Relaxed surfaces of Zr2NbSi2 (P4/mbm)

Miller indices refer to the conventional cell with roughly a = 6.9 Å, c = 3.8 Å. A slab's termination, or an adsorbate's site, needn't be the most stable one. Unless it was free, the lattice is the bulk crystal's, which may come from another functional.

A (001) slab (6 Nb, 12 Si and 12 Zr atoms), relaxed in RPBE with the first 16 atoms held:
30
Lattice="6.9279 0 0 0 6.9279 0 0 0 24.4352" pbc="T T F"
Si 4.327 0.863 6.228
Si 0.863 2.601 6.228
Si 6.065 4.327 6.228
Si 2.601 6.065 6.228
Nb 0 0 6.412
Nb 3.464 3.464 6.412
Zr 2.245 1.219 8.136
Zr 5.709 2.245 8.136
Zr 1.219 4.683 8.136
Zr 4.683 5.709 8.136
Nb 0 0 10.024
Si 4.33 0.866 10.024
Si 0.866 2.598 10.024
Nb 3.464 3.464 10.024
Si 6.062 4.33 10.024
Si 2.598 6.062 10.024
Zr 2.249 1.215 11.911
Zr 5.713 2.249 11.911
Zr 1.215 4.679 11.911
Zr 4.679 5.713 11.911
Nb 0 0 13.783
Si 4.328 0.864 13.803
Si 0.864 2.6 13.803
Nb 3.464 3.464 13.783
Si 6.063 4.328 13.803
Si 2.6 6.063 13.803
Zr 2.263 1.201 15.58
Zr 5.727 2.263 15.58
Zr 1.201 4.665 15.58
Zr 4.665 5.727 15.58

A (001) slab with H added as an adsorbate (1 H, 6 Nb, 12 Si and 12 Zr atoms), relaxed in RPBE with the first 16 atoms held:
31
Lattice="6.9279 0 0 0 6.9279 0 0 0 24.4352" pbc="T T F"
Si 4.327 0.863 6.228
Si 0.863 2.601 6.228
Si 6.065 4.327 6.228
Si 2.601 6.065 6.228
Nb 0 0 6.412
Nb 3.464 3.464 6.412
Zr 2.245 1.219 8.136
Zr 5.709 2.245 8.136
Zr 1.219 4.683 8.136
Zr 4.683 5.709 8.136
Nb 0 0 10.024
Si 4.33 0.866 10.024
Si 0.866 2.598 10.024
Nb 3.464 3.464 10.024
Si 6.062 4.33 10.024
Si 2.598 6.062 10.024
Zr 2.24 1.21 11.91
Zr 5.724 2.26 11.902
Zr 1.213 4.677 11.918
Zr 4.674 5.704 11.91
Si 4.334 0.87 13.726
Si 0.852 2.586 13.82
Nb 3.455 3.464 13.797
Si 6.05 4.316 13.82
Si 2.604 6.068 13.823
Nb 0 6.918 13.797
Zr 2.368 1.249 15.592
Zr 5.67 2.206 15.587
Zr 1.187 4.651 15.574
Zr 4.713 5.832 15.592
H 4.227 0.763 16.648

A (001) slab with H added as an adsorbate (1 H, 6 Nb, 12 Si and 12 Zr atoms), relaxed in RPBE with the first 16 atoms held:
31
Lattice="6.9279 0 0 0 6.9279 0 0 0 24.4352" pbc="T T F"
Si 4.327 0.863 6.228
Si 0.863 2.601 6.228
Si 6.065 4.327 6.228
Si 2.601 6.065 6.228
Nb 0 0 6.412
Nb 3.464 3.464 6.412
Zr 2.245 1.219 8.136
Zr 5.709 2.245 8.136
Zr 1.219 4.683 8.136
Zr 4.683 5.709 8.136
Nb 0 0 10.024
Si 4.33 0.866 10.024
Si 0.866 2.598 10.024
Nb 3.464 3.464 10.024
Si 6.062 4.33 10.024
Si 2.598 6.062 10.024
Zr 2.251 1.213 11.907
Zr 5.717 2.253 11.91
Zr 1.21 4.674 11.91
Zr 4.677 5.715 11.907
Nb 0 0 13.798
Si 4.332 0.869 13.789
Si 0.87 2.594 13.804
Nb 3.464 3.464 13.798
Si 6.058 4.334 13.804
Si 2.595 6.059 13.789
Zr 2.295 1.169 15.569
Zr 5.742 2.278 15.6
Zr 1.186 4.65 15.6
Zr 4.633 5.759 15.569
H 0 3.464 16.819

A (001) slab with H added as an adsorbate (1 H, 6 Nb, 12 Si and 12 Zr atoms), relaxed in RPBE with the first 16 atoms held:
31
Lattice="6.9279 0 0 0 6.9279 0 0 0 24.4352" pbc="T T F"
Si 4.327 0.863 6.228
Si 0.863 2.601 6.228
Si 6.065 4.327 6.228
Si 2.601 6.065 6.228
Nb 0 0 6.412
Nb 3.464 3.464 6.412
Zr 2.245 1.219 8.136
Zr 5.709 2.245 8.136
Zr 1.219 4.683 8.136
Zr 4.683 5.709 8.136
Nb 0 0 10.024
Si 4.33 0.866 10.024
Si 0.866 2.598 10.024
Nb 3.464 3.464 10.024
Si 6.062 4.33 10.024
Si 2.598 6.062 10.024
Zr 2.253 1.211 11.909
Zr 5.717 2.253 11.909
Zr 1.211 4.675 11.909
Zr 4.675 5.717 11.909
Nb 0 0 13.807
Si 4.334 0.861 13.798
Si 0.861 2.594 13.798
Nb 3.464 3.464 13.803
Si 6.066 4.334 13.798
Si 2.594 6.066 13.798
Zr 2.265 1.195 15.577
Zr 5.733 2.265 15.577
Zr 1.195 4.662 15.577
Zr 4.662 5.733 15.577
H 3.464 3.464 15.798
